Relaxed structures: amorphous SiO2/HfO2 with an oxide layer of 75% Ba and 25% Sm

Each slab has the added oxide between SiO2 below and HfO2 above. Learned potentials melted, quenched and relaxed it. DFT then relaxed only its middle, for up to 12 steps.

A slab (Ba6Hf24O105Si24Sm2), relaxed in r2SCAN:
161
Lattice="10.5 0 0 0 10.5 0 0 0 30" pbc="T T F"
O 4.413 2.258 5.458
O 3.94 5.146 5.508
O 2.058 3.404 5.647
O 4.41 7.723 5.762
O 5.436 10.142 5.849
O 2.868 0.084 5.919
O 1.858 6.798 5.917
Si 3.628 3.621 5.992
O 9.622 7.086 5.966
O 7.02 7.79 6.124
Si 4.308 0.776 6.207
O 0.536 1.276 6.155
Si 3.434 6.524 6.244
O 0.703 9.109 6.336
Si 5.616 8.594 6.413
O 10.113 3.799 6.487
Si 0.883 2.815 6.576
O 7.891 5.193 6.597
Si 0.564 7.515 6.594
Si 8.194 6.815 6.718
Si 1.424 10.497 6.655
O 8.135 2.381 7.309
Si 8.693 3.921 7.261
O 3.928 3.719 7.581
O 4.317 1.161 7.798
O 3.536 6.479 7.854
O 5.439 8.671 8.03
O 1.507 2.741 8.092
O 0.491 7.145 8.19
O 1.609 0.13 8.277
O 6.822 0.281 8.326
O 8.406 7.182 8.298
Si 4.563 2.6 8.535
Si 7.302 1.797 8.593
O 6.127 2.892 8.633
O 8.848 4.271 8.821
Ba 5.664 5.862 8.942
Si 1.221 1.483 9.079
Si 9.74 7.282 9.237
Si 6.03 9.64 9.18
O 10.14 1.457 9.336
O 4.03 2.97 10.001
O 4.754 10.249 10.022
O 7.829 1.885 10.11
O 10.174 5.923 10.105
O 6.832 8.743 10.25
Si 9.135 4.71 10.342
O 1.974 1.592 10.487
O 9.638 8.338 10.451
Si 9.345 1.899 10.674
O 4.906 7.119 10.946
O 7.785 5.305 11.003
O 9.75 3.432 11.101
Ba 2.588 5.922 11.22
Si 3.155 2.407 11.3
Si 5.998 8.103 11.574
Si 4.263 10.247 11.594
O 9.604 0.864 11.804
O 4.097 1.292 12.033
O 2.894 9.493 11.985
Si 9.946 8.02 12.072
O 2.688 3.613 12.183
O 1.046 7.872 12.188
O 5.44 9.43 12.376
O 7.046 7.359 12.501
Si 7.874 5.971 12.571
O 9.404 6.583 12.598
Si 2.276 8.472 13.129
O 9.422 9.158 13.066
Si 9.38 0.3 13.318
O 3.204 7.228 13.505
O 7.539 4.939 13.664
O 8.056 0.745 14.005
O 0.236 0.783 14.082
O 1.738 9.127 14.493
O 5.048 3.104 14.877
Ba 5.519 0.696 15.059
Si 1.345 0.129 15.161
O 2.659 1.004 15.169
Ba 2.743 3.489 15.155
O 5.898 7.243 15.305
Sm 6.049 4.957 15.476
Sm 3.906 7.595 15.923
Ba 8.263 8.172 15.999
Ba 8.935 2.207 16.126
O 3.954 5.403 16.534
O 0.463 10.408 16.482
O 7.839 4.606 16.627
O 7.49 10.456 16.653
O 4.504 9.526 16.838
O 2.226 3.848 18.285
O 5.744 3.82 18.303
O 5.906 6.362 18.317
O 2.21 9.066 18.341
O 9.323 9.095 18.337
O 2.29 1.104 18.379
O 9.333 1.166 18.427
O 9.537 3.799 18.391
O 9.363 6.349 18.391
O 2.222 6.377 18.431
O 5.763 0.913 18.536
Hf 3.906 10.328 18.535
Hf 4.015 5.008 18.575
Hf 7.619 4.958 18.564
Hf 0.564 10.265 18.639
Hf 7.665 10.452 18.617
Hf 0.598 5.027 18.887
O 7.299 8.764 19.697
O 4.234 8.756 19.806
Hf 2.324 2.421 19.925
Hf 5.761 2.42 19.905
Hf 2.296 7.725 19.897
Hf 9.269 7.697 19.883
Hf 9.37 2.469 19.984
O 7.574 3.526 20.021
Hf 5.808 7.461 19.983
O 4.024 3.552 20.089
O 0.526 8.81 20.15
O 0.631 3.615 20.331
O 4.044 6.247 20.335
O 0.56 1.041 20.352
O 3.994 1.041 20.395
O 7.612 1.06 20.405
O 0.538 6.329 20.427
O 7.597 6.29 20.395
O 2.307 2.198 22.056
O 5.809 2.196 22.053
O 9.309 2.196 22.054
O 2.308 7.449 22.063
O 5.807 7.447 22.058
O 9.312 7.446 22.061
O 2.31 4.923 22.256
O 5.809 4.922 22.254
O 9.312 4.921 22.253
O 2.31 10.171 22.253
O 5.811 10.17 22.25
O 9.314 10.169 22.253
Hf 0.561 0.785 22.54
Hf 4.06 0.785 22.538
Hf 7.563 0.784 22.538
Hf 0.56 6.037 22.547
Hf 4.059 6.037 22.546
Hf 7.561 6.034 22.544
Hf 2.309 3.449 23.642
Hf 5.809 3.447 23.639
Hf 9.31 3.447 23.64
Hf 2.31 8.701 23.646
Hf 5.811 8.7 23.642
Hf 9.312 8.699 23.644
O 0.557 2.153 24.012
O 4.062 2.154 24.009
O 7.56 2.155 24.007
O 0.558 7.404 24.022
O 4.066 7.406 24.018
O 7.558 7.406 24.013
O 0.56 4.594 24.07
O 4.059 4.595 24.069
O 7.56 4.595 24.067
O 0.563 9.846 24.069
O 4.059 9.847 24.066
O 7.562 9.847 24.065

A slab (Ba6Hf24O105Si24Sm2), relaxed in r2SCAN:
161
Lattice="10.5 0 0 0 10.5 0 0 0 30" pbc="T T F"
O 0.461 9.756 5.329
O 0.655 1.933 5.435
O 9.621 7.134 5.524
O 3.019 0.403 5.762
O 9.746 4.379 5.828
Si 1.363 0.512 5.938
Si 9.87 8.713 6.023
O 8.379 9.39 6.013
Si 10.28 2.947 6.419
O 5.738 10.232 6.442
Si 9.252 5.818 6.472
Si 4.124 10.233 6.819
O 7.651 5.815 6.878
O 3.642 8.702 6.88
O 8.962 2.128 6.957
O 4.944 6.432 6.956
Si 7.14 9.61 7.07
O 2.16 6.698 7.419
O 0.056 8.493 7.476
O 1.25 0.537 7.555
Si 3.674 7.267 7.591
O 0.745 3.134 7.735
Si 6.43 6.566 7.67
O 6.796 8.162 7.733
O 10.139 5.967 7.828
Si 0.728 7.141 8.071
O 7.773 0.113 8.183
O 4.055 0.388 8.313
Si 8.644 1.46 8.409
Si 0.999 1.764 8.592
O 10.074 1.255 9.188
O 6.143 5.999 9.192
O 3.961 7.389 9.186
O 2.283 1.956 9.545
O 7.938 2.501 9.479
Si 3.487 0.86 9.74
O 0.675 7.281 9.679
Si 5.037 6.672 10.185
O 8.569 8.121 10.305
O 2.807 10.102 10.483
O 4.73 1.445 10.6
O 6.663 10.125 10.56
Si 10.158 7.966 10.753
Si 7.231 8.694 11.05
O 0.26 9.437 10.979
Si 8.182 2.786 11.072
O 5.9 7.734 11.071
O 4.246 5.723 11.219
Si 5.922 0.769 11.486
O 9.7 2.483 11.592
O 7.848 4.311 11.554
Si 1.664 9.916 11.632
O 7.123 1.823 11.865
O 10.222 7.18 12.147
O 1.213 0.852 12.243
O 1.872 5.733 12.49
O 7.618 8.905 12.609
Si 3.473 5.524 12.656
Si 0.192 1.998 12.79
O 2.301 9.029 12.79
O 5.422 0.191 12.886
Si 8.261 4.833 13.053
O 9.895 4.859 13.134
O 3.759 3.987 13.18
Si 0.448 6.149 13.178
O 7.758 6.366 13.331
O 1.329 3.009 13.385
Sm 4.44 8.741 13.646
O 4.083 6.49 13.782
Si 7.744 7.906 13.91
O 9.84 1.53 14.068
Si 2.682 3.337 14.226
O 7.693 3.931 14.255
Ba 7.556 0.644 14.537
O 0.493 6.558 14.714
O 8.926 8.598 14.738
O 6.399 7.996 14.794
Ba 1.432 10.437 14.936
O 3.275 2.157 15.19
O 2.228 4.373 15.381
Ba 5.907 5.396 15.478
O 3.647 9.136 15.564
Ba 9.982 4.124 15.76
Ba 2.378 7 16.378
O 0.526 9.066 16.843
Sm 8.96 8.166 16.929
Hf 2.656 3.037 17.079
O 8.164 5.835 17.078
O 1.468 1.281 17.205
O 7.582 9.998 17.285
O 4.194 4.528 17.503
Ba 4.663 10.296 17.695
O 1.252 4.319 17.756
Hf 0.911 10.196 18.425
O 2.603 9.102 18.573
O 3.402 2.071 18.684
O 9.784 1.341 18.916
O 6.398 1.379 18.935
O 6.187 6.79 18.901
O 9.891 6.758 18.909
O 9.59 9.301 18.898
Hf 8.016 5.592 19.05
Hf 8.07 0.246 19.088
O 2.752 6.346 19.14
Hf 4.673 5.324 19.289
O 6.577 4.238 19.448
Hf 0.862 5.329 19.433
O 9.457 4.241 19.587
O 4.607 9.058 20.221
Hf 2.8 8.074 20.35
Hf 6.108 2.528 20.492
Hf 10.01 2.517 20.518
O 1.294 3.764 20.547
O 4.339 3.842 20.55
Hf 9.813 8.073 20.532
O 1.027 9.137 20.49
O 7.732 9.272 20.479
Hf 2.873 2.386 20.556
Hf 6.179 7.974 20.599
O 8.074 1.688 20.945
O 8.068 6.65 20.907
O 1.121 1.302 20.967
O 4.574 6.601 21.023
O 0.936 6.655 21.029
O 4.555 1.327 21.076
O 2.8 2.565 22.659
O 6.302 2.566 22.66
O 9.803 2.564 22.662
O 2.803 7.815 22.657
O 6.306 7.817 22.656
O 9.806 7.817 22.656
O 2.802 0.038 22.852
O 6.305 0.04 22.854
O 9.802 0.037 22.856
O 2.803 5.289 22.855
O 6.301 5.288 22.854
O 9.8 5.289 22.856
Hf 1.052 1.152 23.144
Hf 4.553 1.153 23.141
Hf 8.054 1.154 23.145
Hf 1.052 6.402 23.14
Hf 4.552 6.404 23.141
Hf 8.05 6.402 23.142
Hf 2.802 3.816 24.244
Hf 6.3 3.816 24.244
Hf 9.801 3.816 24.246
Hf 2.802 9.066 24.242
Hf 6.303 9.067 24.242
Hf 9.802 9.064 24.243
O 1.052 2.521 24.617
O 4.552 2.52 24.614
O 8.053 2.522 24.617
O 1.052 7.771 24.611
O 4.555 7.772 24.612
O 8.053 7.771 24.613
O 1.052 4.962 24.667
O 4.552 4.962 24.669
O 8.048 4.962 24.67
O 1.053 10.212 24.669
O 4.552 10.212 24.666
O 8.052 10.213 24.671

A slab (Ba6Hf24O105Si24Sm2), relaxed in r2SCAN:
161
Lattice="10.5 0 0 0 10.5 0 0 0 30" pbc="T T F"
O 3.448 8.718 5.341
O 0.634 7.739 5.496
O 6.03 9.548 5.471
O 8.596 8.468 5.83
O 4.009 0.845 5.938
O 7.993 0.663 6.103
Si 2.166 7.961 6.067
Si 4.506 9.771 6.053
O 9.42 3.087 6.221
Si 7.485 9.611 6.244
O 9.349 5.873 6.313
O 2.666 6.396 6.293
O 3.148 3.468 6.405
Si 9.773 7.464 6.386
O 10.472 0.589 6.487
Si 9.185 1.55 6.781
Si 3.411 1.947 7
Si 9.834 4.478 7.026
Si 2.521 4.906 7.001
O 0.948 4.583 7.175
O 1.863 9.152 7.181
Si 1.078 0.036 7.543
O 2.069 1.305 7.658
O 4.611 9.432 7.65
O 7.209 9.273 7.807
O 10.144 7.732 7.962
O 4.399 2.02 8.298
O 8.902 1.745 8.381
O 3.348 5.159 8.359
O 9.188 4.302 8.515
Si 5.838 8.989 8.605
O 0.243 10.16 8.883
O 5.655 7.423 8.993
Si 10.226 8.658 9.287
Si 9.255 2.938 9.402
O 5.448 0.04 9.751
Si 4.49 1.449 9.785
Si 3.826 4.469 9.862
O 0.251 2.925 10.007
O 8.781 8.748 10.045
O 4.78 3.075 10.331
O 7.413 5.498 10.252
Si 6.138 6.498 10.313
O 0.715 7.84 10.282
O 2.381 4.148 10.435
O 8.029 2.969 10.489
O 4.77 5.643 10.564
O 3.156 1.164 10.704
Si 0.867 4.008 11.177
Si 8.08 4.41 11.337
O 6.724 7.645 11.366
Si 8.243 8.256 11.503
O 9.698 4.449 11.608
Si 0.503 7.093 11.709
O 1.152 5.633 11.849
Si 2.268 1.464 12.058
O 9.37 7.195 12.06
O 1.276 0.171 12.22
O 1.386 2.836 12.302
O 8.197 9.562 12.463
Ba 6.296 1.79 12.572
O 7.302 4.387 12.708
O 1.228 8.006 12.836
O 3.327 1.425 13.323
Si 1.178 9.526 13.377
O 5.152 10.016 13.909
Si 8.654 9.943 13.994
O 8.352 1.032 14.17
O 10.281 9.736 14.176
O 2.447 9.691 14.347
Si 3.781 0.179 14.358
Ba 9.942 4.871 14.435
O 6.42 2.652 14.868
O 7.957 9.012 15.078
Ba 6.086 5.244 15.17
Si 7.71 1.929 15.514
O 3.903 0.661 15.87
Ba 1.48 2.015 15.991
O 8.838 2.997 15.964
O 8.382 5.609 16.04
Sm 5.906 9.511 16.166
O 7.259 0.831 16.585
O 1.097 4.5 16.645
Ba 3.011 6.589 16.722
O 5.597 7.426 16.721
Sm 9.402 9.158 17.012
O 10.468 0.546 17.114
O 4.715 4.265 17.231
O 0.789 8.014 17.248
Hf 8.499 4.471 17.662
Ba 5.038 1.64 17.958
O 7.377 9.296 18.269
O 4.722 9.362 18.384
O 7.092 5.808 18.458
O 1.831 2.429 18.625
O 9.795 3.041 18.614
O 7.088 3.211 18.553
Hf 0.866 4.343 18.632
O 9.758 5.668 18.779
Hf 6.217 7.666 18.805
O 1.911 6.161 18.87
Hf 5.522 4.617 19.021
Hf 0.217 0.927 19.093
O 2.025 10.032 19.128
Hf 1.131 8.282 19.203
O 9.904 9.452 19.257
O 4.657 6.412 19.364
O 3.785 4.063 20.003
O 8.981 1.037 20.164
O 7.982 7.674 20.173
Hf 3.969 9.583 20.201
O 3.977 1.073 20.347
Hf 7.855 9.815 20.283
Hf 2.634 2.448 20.525
Hf 7.877 2.757 20.451
Hf 2.974 5.916 20.514
O 2.856 7.938 20.476
O 5.777 8.574 20.634
Hf 9.178 6.222 20.709
O 6.596 0.863 20.77
O 1.384 4.404 20.759
O 1.071 1.196 20.919
O 6.291 4.129 20.879
O 9.012 4.275 20.947
O 0.292 7.478 20.877
O 2.304 2.635 22.497
O 7.554 2.625 22.498
O 2.306 6.124 22.492
O 7.555 6.128 22.495
O 2.306 9.627 22.496
O 7.556 9.621 22.497
O 5.029 2.625 22.691
O 10.277 2.63 22.688
O 5.03 6.125 22.688
O 10.28 6.127 22.685
O 5.03 9.624 22.688
O 10.282 9.63 22.69
Hf 0.894 0.88 22.98
Hf 6.145 0.874 22.981
Hf 0.897 4.379 22.978
Hf 6.145 4.376 22.98
Hf 0.897 7.876 22.976
Hf 6.148 7.874 22.981
Hf 3.56 2.626 24.079
Hf 8.811 2.627 24.081
Hf 3.561 6.124 24.076
Hf 8.814 6.125 24.078
Hf 3.562 9.623 24.078
Hf 8.812 9.625 24.079
O 2.268 0.882 24.45
O 2.27 7.876 24.448
O 4.708 0.873 24.503
O 7.517 0.876 24.451
O 9.958 0.878 24.506
O 2.269 4.382 24.453
O 4.71 4.375 24.504
O 7.52 4.379 24.451
O 9.961 4.377 24.504
O 4.71 7.874 24.504
O 7.521 7.877 24.454
O 9.962 7.875 24.5

A slab (Ba6Hf24O105Si24Sm2), relaxed in r2SCAN:
161
Lattice="10.5 0 0 0 10.5 0 0 0 30" pbc="T T F"
O 0.962 0.732 5.541
O 6.463 9.793 5.488
O 8.982 10.395 5.548
O 8.366 7.775 5.725
O 3.79 0.089 5.769
O 9.45 2.54 5.789
O 7.145 3.904 5.868
Si 9.97 1.032 6.149
O 9.337 5.275 6.098
Si 7.912 9.303 6.066
O 4.889 5.607 6.172
O 4.597 8.189 6.216
Si 5.062 9.721 6.326
Si 2.286 0.317 6.405
O 4.737 3.018 6.412
Si 8.681 3.822 6.436
Si 5.747 4.28 6.603
Si 9.066 6.73 6.78
Si 4.341 6.861 7.077
O 0.046 7.358 7.11
O 1.889 9.407 7.117
O 2.49 1.681 7.279
O 2.732 6.909 7.422
Si 3.699 2.698 7.601
Si 1.471 7.931 7.674
O 7.829 9.237 7.7
O 9.979 0.842 7.765
O 5.452 10.163 7.865
O 8.011 6.479 8.04
O 8.748 3.639 8.056
O 3.157 4.156 8.142
O 6.177 4.528 8.154
O 5.326 6.929 8.386
O 4.516 2.015 8.82
O 0.675 4.201 8.78
Si 6.609 5.971 8.761
Si 6.807 9.943 8.755
O 7.765 0.692 9.205
Si 9.393 0.79 9.275
Si 9.732 3.699 9.324
O 1.338 8.165 9.289
Si 2.162 4.141 9.432
O 9.767 2.204 9.98
O 2.337 2.619 10.109
O 9.995 9.983 10.077
O 6.224 9.444 10.2
Si 3.821 1.971 10.296
O 9.181 4.844 10.3
O 6.61 6.009 10.35
O 2.551 5.25 10.486
Si 0.34 8.628 10.505
O 4.029 0.437 10.815
O 9.782 7.419 10.783
Ba 3.935 7.443 10.971
O 4.484 2.958 11.41
Si 9.579 5.918 11.45
Si 5.468 10.351 11.417
O 6.373 1.178 11.751
O 1.219 8.877 11.833
O 6.905 3.836 11.891
Si 6.738 5.462 11.92
Si 5.857 2.667 12.311
O 0.275 5.361 12.329
O 8.214 6.073 12.38
O 5.214 9.351 12.604
Sm 2.377 4.439 12.737
O 5.455 6 12.68
O 2.48 6.943 13.049
Ba 8.427 9.46 13.088
O 1.603 2.416 13.187
Si 1.46 8.178 13.389
O 5.472 2.645 13.83
O 10.147 0.618 13.867
O 10.474 7.805 13.96
Si 0.301 2.068 14.123
O 9.761 3.325 14.229
O 2.191 9.135 14.456
Ba 3.744 0.753 14.597
Sm 10.048 5.558 14.618
O 2.099 4.74 14.917
O 7.513 0.146 14.967
Ba 4.353 7.175 14.97
O 7.989 5.498 15.544
Ba 7.447 2.852 15.642
O 0.889 1.943 15.699
O 7.176 7.967 15.947
Ba 0.171 9.975 16.229
O 3.371 2.355 16.467
Hf 1.799 3.587 16.524
Hf 6.74 9.95 16.544
Si 7.304 6.492 16.611
O 4.782 9.173 16.572
O 0.314 5.475 16.698
O 5.72 1.234 16.763
O 5.813 5.918 17.063
O 8.314 6.605 17.95
O 8.183 10.342 17.881
Hf 4.376 1.828 18.129
O 8.315 3.763 18.111
O 3.007 0.118 18.226
O 0.586 3.391 18.207
O 3.071 3.986 18.243
Hf 9.87 5.011 18.346
O 3.472 7.108 18.355
Hf 4.402 9.027 18.529
Hf 4.618 5.301 18.698
O 5.568 3.363 18.795
O 6.22 8.316 19.022
O 5.525 0.25 19.159
O 1.002 8.8 19.372
O 0.858 5.523 19.695
Hf 7.446 10.494 19.719
Hf 7.31 3.689 19.78
Hf 7.543 7.093 19.828
Hf 1.87 0.088 19.913
Hf 1.843 3.443 19.86
O 6.171 5.559 19.919
Hf 2.047 7.148 19.868
O 0.797 1.693 20.054
O 8.088 1.831 20.23
O 3.34 1.949 20.177
O 8.698 5.301 20.269
O 3.391 5.391 20.37
O 8.508 8.834 20.351
O 3.377 8.879 20.362
O 2.156 0.103 21.969
O 7.409 0.109 21.955
O 2.156 3.592 21.976
O 7.409 3.604 21.955
O 2.159 7.09 21.969
O 7.411 7.102 21.953
O 4.683 7.101 22.149
O 4.679 0.104 22.153
O 9.934 0.105 22.165
O 4.681 3.602 22.159
O 9.934 3.603 22.168
O 9.937 7.105 22.16
Hf 8.818 1.855 22.447
Hf 8.82 5.355 22.443
Hf 3.566 8.851 22.446
Hf 8.821 8.854 22.444
Hf 3.562 1.853 22.455
Hf 3.564 5.351 22.454
Hf 6.15 0.105 23.538
Hf 6.153 3.605 23.54
Hf 6.152 7.104 23.535
Hf 0.901 0.1 23.556
Hf 0.899 3.599 23.56
Hf 0.901 7.1 23.554
O 2.192 1.845 23.933
O 7.44 1.858 23.912
O 2.192 5.349 23.928
O 7.441 5.358 23.907
O 2.193 8.846 23.917
O 7.44 8.855 23.905
O 5.001 1.854 23.974
O 10.249 1.852 23.984
O 5.002 5.358 23.974
O 10.249 5.355 23.98
O 5.001 8.854 23.968
O 10.25 8.852 23.982

A slab (Ba6Hf24O105Si24Sm2), relaxed in r2SCAN:
161
Lattice="10.5 0 0 0 10.5 0 0 0 30" pbc="T T F"
O 3.967 4.629 5.322
O 3.258 1.998 5.558
O 1.226 3.705 5.614
O 4.621 7.228 5.655
Si 2.859 3.557 5.917
O 6.643 5.344 5.985
Si 5.016 5.669 6.069
O 6.356 9.007 6.32
O 9.648 1.973 6.386
O 9.304 4.615 6.365
O 8.404 7.239 6.423
O 3.869 9.921 6.374
O 8.76 9.915 6.547
Si 10.417 3.417 6.596
Si 4.815 8.59 6.589
Si 3.644 0.997 6.804
Si 8.084 5.656 6.75
Si 7.81 8.662 6.952
Si 8.967 0.831 7.335
O 5.014 1.647 7.393
O 2.965 3.715 7.529
O 4.716 5.544 7.647
O 2.458 1.23 7.947
O 7.546 1.38 7.893
O 0.539 3.223 8.115
O 4.599 8.04 8.119
O 2.336 6.853 8.303
O 8.011 5.58 8.379
Si 6.07 1.26 8.54
Si 2.073 2.758 8.481
Si 3.93 6.607 8.545
O 9.85 0.458 8.629
O 7.625 8.585 8.585
O 5.637 10.237 8.909
O 10.43 6.488 9.103
O 0.984 8.976 9.194
Si 1.265 7.382 9.463
Si 8.974 5.84 9.664
Si 6.662 9.29 9.706
Si 0.113 10.164 9.793
O 5.457 2.061 9.853
O 2.802 3.044 9.91
O 4.63 6.17 9.999
O 0.95 0.852 10.508
O 9.597 4.63 10.547
O 7.676 6.353 10.65
O 5.85 8.256 10.597
Si 4.163 2.482 10.789
Si 5.998 6.675 10.842
O 7.463 10.203 10.78
O 1.892 7.197 10.914
O 9.831 9.363 10.964
O 3.188 1.38 11.639
Si 1.571 1.688 11.727
O 0.878 3.169 11.825
O 4.657 3.481 11.885
Si 8.526 9.652 11.911
Si 10.065 4.162 12.036
Ba 3.198 5.368 12.257
O 5.721 6.283 12.352
O 8.963 0.504 12.76
O 8.103 8.419 12.792
O 8.778 3.824 12.891
O 0.271 5.412 12.869
Ba 2.311 8.884 12.912
O 1.142 1.043 13.164
Sm 7.77 6.192 13.376
Si 10.235 0.42 13.808
O 0.186 9.418 14.097
Ba 7.373 2.301 14.437
Si 0.485 5.843 14.451
O 1.915 6.6 14.453
O 4.223 8.941 14.836
O 6.949 4.873 14.903
O 9.614 6.53 15.001
O 9.756 1.217 15.11
O 6.716 10.161 15.307
O 6.572 7.506 15.416
Si 5.774 8.914 15.515
O 0.641 4.68 15.617
Ba 9.1 9.012 16.02
O 3.42 0.587 16.187
Ba 1.42 2.007 16.258
Si 3.514 9.52 16.317
Hf 6.655 5.759 16.628
Sm 2.662 5.966 16.723
O 4.805 5.231 16.802
O 2.276 8.679 16.887
O 4.956 8.92 17.044
Hf 9.804 5.513 17.158
O 7.907 4.205 17.287
O 8.445 6.938 17.528
O 2.278 4.033 17.802
O 0.699 6.696 17.817
Ba 4.744 2.932 18.243
O 10.106 4.203 18.62
O 6.98 1.592 18.665
O 2.604 1.677 18.85
O 10.126 1.662 18.849
O 6.328 6.729 18.758
O 3.216 6.868 18.753
O 9.977 8.996 18.799
Hf 8.428 2.969 18.939
Hf 4.831 8.13 19.087
Hf 1.466 8.286 19.074
Hf 1.226 3.162 19.324
O 6.414 9.358 19.345
Hf 8.154 8.185 19.35
O 3.378 9.452 19.353
O 7.544 4.222 20.095
O 4.697 4.661 20.222
Hf 6.758 0.604 20.417
Hf 10.062 0.378 20.463
Hf 2.902 0.581 20.459
Hf 3.027 5.782 20.548
O 1.243 9.83 20.468
Hf 6.405 5.668 20.551
O 4.844 1.338 20.738
O 1.708 4.407 20.672
O 8.386 9.79 20.677
O 1.554 7.246 20.768
O 8.386 1.844 20.878
O 8.079 7.039 20.868
O 4.8 7.251 20.935
O 1.227 1.805 20.985
O 3.065 0.678 22.596
O 6.562 0.68 22.594
O 10.061 0.678 22.591
O 3.065 5.928 22.594
O 6.558 5.929 22.596
O 10.063 5.927 22.591
O 3.066 3.205 22.787
O 6.56 3.206 22.788
O 10.065 3.203 22.786
O 3.066 8.455 22.787
O 6.561 8.457 22.786
O 10.063 8.455 22.786
Hf 1.315 2.089 23.074
Hf 4.813 2.088 23.078
Hf 8.312 2.09 23.076
Hf 1.313 7.341 23.073
Hf 4.813 7.338 23.077
Hf 8.312 7.34 23.075
Hf 3.065 4.675 24.178
Hf 6.562 4.674 24.18
Hf 10.065 4.675 24.175
Hf 3.066 9.924 24.178
Hf 6.564 9.926 24.178
Hf 10.064 9.928 24.175
O 1.31 0.721 24.548
O 1.31 5.969 24.544
O 8.315 5.966 24.545
O 4.817 0.719 24.554
O 8.315 0.719 24.55
O 1.316 3.527 24.601
O 4.811 3.525 24.609
O 8.313 3.525 24.602
O 4.813 5.968 24.552
O 1.316 8.779 24.599
O 4.814 8.776 24.605
O 8.312 8.777 24.601

A slab (Ba6Hf24O105Si24Sm2), relaxed in r2SCAN:
161
Lattice="10.5 0 0 0 10.5 0 0 0 30" pbc="T T F"
O 2.502 4.258 5.216
O 5.231 5.897 5.439
O 10.445 3.09 5.635
Si 3.899 4.96 5.866
O 7.493 2.953 6.06
O 7.966 6.501 6.095
Si 1.437 3.488 6.229
O 4.702 3.563 6.194
Si 9.06 3.06 6.575
Si 6.396 6.218 6.582
O 0.376 6.528 6.608
O 3.147 6.063 6.839
O 2.119 2.193 6.894
Si 6.14 3.351 6.943
Si 9.309 6.097 6.978
O 9.16 4.525 7.22
O 5.918 7.503 7.438
O 6.425 4.864 7.52
Si 1.668 5.991 7.529
O 9.197 1.808 7.608
O 1.319 4.409 7.589
O 5.834 2.175 8.012
O 5.696 10.062 8.177
O 3.481 0.656 8.258
Si 2.323 1.757 8.446
O 9.209 6.753 8.426
Si 6.169 8.598 8.598
Si 5.029 0.92 8.677
O 7.749 8.847 8.789
O 0.892 1.212 8.967
O 1.892 6.64 9.008
Si 9.854 1.72 9.091
Si 8.947 7.986 9.436
O 10.322 8.829 9.548
O 9.665 3.242 9.601
O 2.964 2.664 9.675
O 5.482 8.077 9.924
O 9.046 0.848 10.199
O 5.199 1.345 10.216
Ba 6.915 4.913 10.44
O 0.028 5.424 10.454
Si 1.41 6.227 10.534
O 2.071 9.89 10.728
Si 4.014 2.266 10.894
O 8.465 7.375 10.873
Si 0.695 9.059 10.911
Si 10.056 3.972 11.009
O 4.638 6.118 11.213
O 2.395 5.251 11.286
O 4.72 3.657 11.409
O 1.172 7.581 11.409
Si 5.038 7.664 11.428
O 0.679 3.03 11.687
Si 8.925 0.285 11.756
O 7.703 9.69 11.759
O 8.746 4.156 11.91
O 3.546 1.133 11.985
O 4.116 8.869 11.988
O 10.261 9.838 11.959
Si 3.021 10.08 12.042
Si 3.721 4.938 12.204
Si 7.885 8.141 12.265
O 6.354 7.544 12.366
O 8.713 1.265 12.978
O 2.986 3.52 12.962
Si 1.418 3.269 13.156
O 2.23 9.932 13.419
O 3.929 5.752 13.579
O 8.569 7.861 13.642
O 0.629 4.499 13.814
O 1.083 1.861 13.92
Sm 9.162 3.224 14.105
Ba 4.99 2.144 14.48
Si 1.725 0.488 14.643
O 7.217 3.748 14.783
Ba 6.172 6.139 14.94
Ba 1.793 6.657 14.908
O 3.018 0.93 15.454
Ba 8.646 9.826 15.481
O 0.648 10.193 15.502
O 6.412 1.081 16.28
O 9.687 3.428 16.366
O 4.979 3.835 16.408
O 1.659 4.703 16.596
O 4.05 6.557 16.934
O 6.417 8.781 16.886
Sm 7.184 3.099 17.035
Si 0.136 4.458 17.216
O 9.832 5.896 17.243
O 6.869 6.059 17.304
Hf 3.539 4.529 17.468
O 8.505 0.811 17.787
Ba 2.224 0.439 17.935
Hf 6.469 0.067 18.003
Hf 5.426 7.469 18.093
O 3.169 2.792 18.436
O 4.71 9.618 18.619
Hf 8.336 5.891 18.65
O 0.371 4.054 18.772
O 7.944 4.018 18.987
O 0.376 9.156 19
O 6.028 1.984 19.139
O 7.704 9.359 19.178
O 4.247 4.923 19.33
Hf 9.428 0.124 19.45
O 6.712 6.827 19.66
O 0.474 1.436 19.762
O 4.144 7.519 19.837
Hf 4.245 2.713 20.138
O 9.269 6.899 20.164
O 3.608 0.893 20.355
Hf 0.614 3.2 20.525
O 1.716 6.356 20.452
O 8.271 1.147 20.642
Hf 0.543 7.986 20.597
Hf 4.093 9.482 20.578
Hf 7.526 2.888 20.655
Hf 3.521 5.939 20.848
Hf 7.657 8.173 20.761
O 2.517 3.846 21.14
O 5.748 3.735 21.233
O 9.33 3.785 21.223
O 2.231 9.059 21.223
O 9.414 9.226 21.23
O 5.924 9.202 21.28
O 0.565 2.569 22.855
O 4.062 2.569 22.855
O 7.564 2.571 22.854
O 0.566 7.819 22.857
O 4.064 7.819 22.858
O 7.567 7.82 22.857
O 7.57 5.098 23.049
O 7.569 10.346 23.048
O 0.571 5.096 23.052
O 4.069 5.095 23.051
O 0.569 10.345 23.051
O 4.068 10.345 23.051
Hf 2.319 3.981 23.341
Hf 5.819 3.982 23.338
Hf 9.319 3.983 23.339
Hf 2.318 9.231 23.343
Hf 5.818 9.233 23.34
Hf 9.318 9.232 23.341
Hf 0.569 1.318 24.439
Hf 4.069 1.318 24.439
Hf 7.57 1.318 24.437
Hf 0.571 6.567 24.441
Hf 4.071 6.565 24.441
Hf 7.571 6.567 24.44
O 2.315 2.61 24.814
O 5.816 2.612 24.81
O 9.316 2.612 24.81
O 2.316 7.86 24.816
O 5.816 7.861 24.813
O 9.319 7.862 24.814
O 2.32 0.169 24.865
O 5.821 0.17 24.864
O 9.319 0.17 24.864
O 2.322 5.419 24.866
O 5.821 5.42 24.865
O 9.32 5.42 24.864
